Relaxed structures from a DFT study of CH2CCCHCHC adsorbed on Rh(211)

They can include metastable forms and reference structures, such as a clean host or a free molecule. Learned potentials proposed many of the starting structures, and made any amorphous part.

A slab (C6H4Rh72), relaxed in rev-vdW-DF2 with the first 36 atoms held:
82
Lattice="10.4379 0 0 -2.0876 10.227 0 0 0 25" pbc="T T F"
Rh 9.394 0.852 6
Rh 7.307 2.557 6
Rh 5.219 4.261 6
Rh 3.131 5.966 6
Rh 1.044 7.67 6
Rh -1.044 9.375 6
Rh 3.479 0 6.778
Rh 1.392 1.704 6.778
Rh -0.696 3.409 6.778
Rh 7.654 5.114 6.778
Rh 5.567 6.818 6.778
Rh 3.479 8.523 6.778
Rh 5.915 0.852 7.556
Rh 3.827 2.557 7.556
Rh 1.74 4.261 7.556
Rh -0.348 5.966 7.556
Rh 8.002 7.67 7.556
Rh 5.915 9.375 7.556
Rh 0 0 8.334
Rh 8.35 1.704 8.334
Rh 6.263 3.409 8.334
Rh 4.175 5.114 8.334
Rh 2.088 6.818 8.334
Rh 0 8.523 8.334
Rh 2.436 0.852 9.112
Rh 0.348 2.557 9.112
Rh 8.698 4.261 9.112
Rh 6.611 5.966 9.112
Rh 4.523 7.67 9.112
Rh 2.436 9.375 9.112
Rh 6.959 0 9.89
Rh 4.871 1.704 9.89
Rh 2.783 3.409 9.89
Rh 0.696 5.114 9.89
Rh -1.392 6.818 9.89
Rh 6.959 8.523 9.89
Rh 7.3 2.542 10.639
Rh 5.19 4.258 10.617
Rh 3.111 5.951 10.648
Rh 1.043 7.672 10.631
Rh 9.375 0.831 10.656
Rh -1.058 9.363 10.654
Rh 1.363 1.667 11.417
Rh 9.716 3.381 11.424
Rh 7.644 5.095 11.395
Rh 5.547 6.795 11.401
Rh 3.469 8.502 11.408
Rh 1.374 10.208 11.402
Rh 5.914 0.831 12.183
Rh 3.839 2.546 12.183
Rh 1.739 4.259 12.18
Rh -0.341 5.974 12.166
Rh 8.012 7.665 12.178
Rh 5.922 9.367 12.188
Rh 6.214 3.422 12.977
Rh 4.176 5.112 13.01
Rh 2.072 6.818 13.018
Rh -0.006 8.527 13.008
Rh 0.029 0.021 13.132
Rh 8.369 1.724 13.228
Rh 2.487 0.858 13.724
Rh 0.433 2.588 13.742
Rh 6.575 5.971 13.695
Rh 4.498 7.623 13.701
Rh 2.394 9.348 13.698
Rh 8.684 4.295 13.828
Rh 2.803 3.394 14.421
Rh 0.672 5.09 14.414
Rh 9.026 6.769 14.415
Rh 4.925 1.681 14.484
C 7.346 2.993 14.495
Rh 6.943 8.376 14.513
Rh 4.759 10.051 14.516
C 9.787 0.044 15.047
C 8.617 0.848 15.044
C 6.826 2.347 15.681
C 7.628 1.192 16.029
C 8.143 9.356 16.039
H -1.245 9.05 16.056
H 6.307 2.93 16.452
H 7.636 0.78 17.044
H 7.622 9.312 17.004

A slab (C6H4Rh72), relaxed in rev-vdW-DF2 with the first 36 atoms held:
82
Lattice="10.4379 0 0 -2.0876 10.227 0 0 0 25" pbc="T T F"
Rh 9.394 0.852 6
Rh 7.307 2.557 6
Rh 5.219 4.261 6
Rh 3.131 5.966 6
Rh 1.044 7.67 6
Rh -1.044 9.375 6
Rh 3.479 0 6.778
Rh 1.392 1.704 6.778
Rh -0.696 3.409 6.778
Rh 7.654 5.114 6.778
Rh 5.567 6.818 6.778
Rh 3.479 8.523 6.778
Rh 5.915 0.852 7.556
Rh 3.827 2.557 7.556
Rh 1.74 4.261 7.556
Rh -0.348 5.966 7.556
Rh 8.002 7.67 7.556
Rh 5.915 9.375 7.556
Rh 0 0 8.334
Rh 8.35 1.704 8.334
Rh 6.263 3.409 8.334
Rh 4.175 5.114 8.334
Rh 2.088 6.818 8.334
Rh 0 8.523 8.334
Rh 2.436 0.852 9.112
Rh 0.348 2.557 9.112
Rh 8.698 4.261 9.112
Rh 6.611 5.966 9.112
Rh 4.523 7.67 9.112
Rh 2.436 9.375 9.112
Rh 6.959 0 9.89
Rh 4.871 1.704 9.89
Rh 2.783 3.409 9.89
Rh 0.696 5.114 9.89
Rh -1.392 6.818 9.89
Rh 6.959 8.523 9.89
Rh 7.304 2.557 10.642
Rh 3.124 5.936 10.636
Rh 1.04 7.66 10.618
Rh -1.065 9.378 10.63
Rh 9.378 0.839 10.651
Rh 5.205 4.252 10.666
Rh 3.473 0.001 11.401
Rh 1.385 1.672 11.442
Rh 9.734 3.381 11.418
Rh 7.637 5.092 11.403
Rh 5.534 6.777 11.427
Rh 3.457 8.502 11.407
Rh 5.913 0.877 12.169
Rh 3.823 2.546 12.203
Rh 1.742 4.241 12.18
Rh -0.353 5.957 12.168
Rh 7.998 7.662 12.184
Rh 5.909 9.372 12.178
Rh -0.025 8.481 12.904
Rh 10.401 0.004 13.012
Rh 8.343 1.715 13.028
Rh 6.253 3.422 13.037
Rh 2.13 6.841 12.982
Rh 4.164 5.136 13.218
Rh 0.343 2.518 13.731
Rh 8.676 4.264 13.709
Rh 6.659 5.968 13.726
Rh 4.568 7.711 13.742
Rh 2.469 9.363 13.786
Rh 2.391 0.736 13.878
Rh 4.881 1.685 14.431
Rh 6.961 8.508 14.424
Rh 4.858 10.216 14.416
Rh 2.749 3.29 14.519
Rh 0.613 5.028 14.473
Rh -1.329 6.86 14.474
C 0.711 9.064 14.649
C 2.171 6.348 14.922
C 3.24 5.392 15.037
C 0.315 8.011 15.588
C 1.151 6.822 15.815
C 3.591 4.495 16.089
H 4.639 4.219 16.23
H -0.279 8.331 16.457
H 1.122 6.416 16.835
H 2.97 4.468 16.994

A slab (C6H4Rh72), relaxed in rev-vdW-DF2 with the first 36 atoms held:
82
Lattice="10.4379 0 0 -2.0876 10.227 0 0 0 25" pbc="T T F"
Rh 9.394 0.852 6
Rh 7.307 2.557 6
Rh 5.219 4.261 6
Rh 3.131 5.966 6
Rh 1.044 7.67 6
Rh -1.044 9.375 6
Rh 3.479 0 6.778
Rh 1.392 1.704 6.778
Rh -0.696 3.409 6.778
Rh 7.654 5.114 6.778
Rh 5.567 6.818 6.778
Rh 3.479 8.523 6.778
Rh 5.915 0.852 7.556
Rh 3.827 2.557 7.556
Rh 1.74 4.261 7.556
Rh -0.348 5.966 7.556
Rh 8.002 7.67 7.556
Rh 5.915 9.375 7.556
Rh 0 0 8.334
Rh 8.35 1.704 8.334
Rh 6.263 3.409 8.334
Rh 4.175 5.114 8.334
Rh 2.088 6.818 8.334
Rh 0 8.523 8.334
Rh 2.436 0.852 9.112
Rh 0.348 2.557 9.112
Rh 8.698 4.261 9.112
Rh 6.611 5.966 9.112
Rh 4.523 7.67 9.112
Rh 2.436 9.375 9.112
Rh 6.959 0 9.89
Rh 4.871 1.704 9.89
Rh 2.783 3.409 9.89
Rh 0.696 5.114 9.89
Rh -1.392 6.818 9.89
Rh 6.959 8.523 9.89
Rh 7.293 2.537 10.634
Rh 5.201 4.262 10.625
Rh 3.135 5.967 10.633
Rh -1.038 9.354 10.627
Rh 9.381 0.84 10.65
Rh 1.035 7.652 10.652
Rh 1.377 1.683 11.408
Rh 9.721 3.379 11.423
Rh 7.629 5.093 11.41
Rh 5.566 6.789 11.438
Rh 3.47 8.497 11.411
Rh 1.375 10.2 11.405
Rh 5.914 0.844 12.171
Rh 3.812 2.559 12.163
Rh 1.738 4.272 12.164
Rh -0.346 5.973 12.175
Rh 7.977 7.662 12.198
Rh 5.904 9.357 12.191
Rh 6.261 3.428 12.961
Rh 4.154 5.112 12.996
Rh 2.091 6.814 13.022
Rh -0.002 8.532 13.028
Rh -2.067 10.181 13.026
Rh 8.343 1.739 13.202
Rh 2.484 0.836 13.72
Rh 8.739 4.343 13.718
Rh 4.512 7.64 13.72
Rh 2.43 9.354 13.71
Rh 0.385 2.537 13.836
Rh 6.582 5.875 13.918
Rh 4.854 1.74 14.428
Rh 2.76 3.379 14.41
Rh 0.694 5.083 14.414
Rh 9.035 6.819 14.421
C 9.732 0.999 14.505
Rh 6.917 8.493 14.483
Rh 4.77 10.131 14.528
C 7.347 1.982 15.017
C 6.386 3.042 14.978
C 6.367 4.381 15.567
C 9.128 0.471 15.705
H 5.373 4.719 15.892
C 7.871 1.103 16.031
H 7.161 4.594 16.298
H 7.642 10.217 16.485
H 7.448 1.057 17.04

A slab (C6H4Rh72), relaxed in rev-vdW-DF2 with the first 36 atoms held:
82
Lattice="10.4379 0 0 -2.0876 10.227 0 0 0 25" pbc="T T F"
Rh 9.394 0.852 6
Rh 7.307 2.557 6
Rh 5.219 4.261 6
Rh 3.131 5.966 6
Rh 1.044 7.67 6
Rh -1.044 9.375 6
Rh 3.479 0 6.778
Rh 1.392 1.704 6.778
Rh -0.696 3.409 6.778
Rh 7.654 5.114 6.778
Rh 5.567 6.818 6.778
Rh 3.479 8.523 6.778
Rh 5.915 0.852 7.556
Rh 3.827 2.557 7.556
Rh 1.74 4.261 7.556
Rh -0.348 5.966 7.556
Rh 8.002 7.67 7.556
Rh 5.915 9.375 7.556
Rh 0 0 8.334
Rh 8.35 1.704 8.334
Rh 6.263 3.409 8.334
Rh 4.175 5.114 8.334
Rh 2.088 6.818 8.334
Rh 0 8.523 8.334
Rh 2.436 0.852 9.112
Rh 0.348 2.557 9.112
Rh 8.698 4.261 9.112
Rh 6.611 5.966 9.112
Rh 4.523 7.67 9.112
Rh 2.436 9.375 9.112
Rh 6.959 0 9.89
Rh 4.871 1.704 9.89
Rh 2.783 3.409 9.89
Rh 0.696 5.114 9.89
Rh -1.392 6.818 9.89
Rh 6.959 8.523 9.89
Rh 9.382 0.844 10.642
Rh 7.297 2.54 10.642
Rh 5.201 4.253 10.633
Rh 3.129 5.967 10.632
Rh 1.038 7.657 10.646
Rh -1.039 9.348 10.617
Rh 1.377 1.691 11.402
Rh 7.635 5.085 11.415
Rh 5.558 6.79 11.412
Rh 3.46 8.507 11.407
Rh 1.37 10.205 11.402
Rh 9.712 3.386 11.453
Rh 5.911 0.852 12.179
Rh 3.826 2.56 12.179
Rh 1.734 4.273 12.166
Rh -0.363 5.948 12.186
Rh 7.993 7.684 12.178
Rh 5.899 9.358 12.178
Rh 6.252 3.417 12.989
Rh 4.162 5.105 13.007
Rh 2.077 6.805 13.027
Rh 0.002 8.527 13.019
Rh -2.046 10.188 12.985
Rh 8.371 1.697 13.209
Rh 2.487 0.851 13.72
Rh 6.585 6.02 13.723
Rh 4.496 7.611 13.689
Rh 2.389 9.361 13.703
Rh 0.385 2.55 13.84
Rh 8.624 4.348 13.88
Rh 2.763 3.39 14.418
Rh 0.664 5.079 14.419
Rh -1.402 6.864 14.416
C 9.807 0.981 14.501
Rh 4.873 1.764 14.464
Rh 6.931 8.583 14.485
Rh 4.713 10.049 14.502
C 7.404 1.708 15.041
C 6.707 2.936 14.954
C 7.213 4.129 15.589
C 9.28 0.315 15.677
H 6.49 4.952 15.751
C 7.969 0.833 16.03
H 7.91 4.015 16.434
H 7.873 10.175 16.456
H 7.572 0.757 17.047
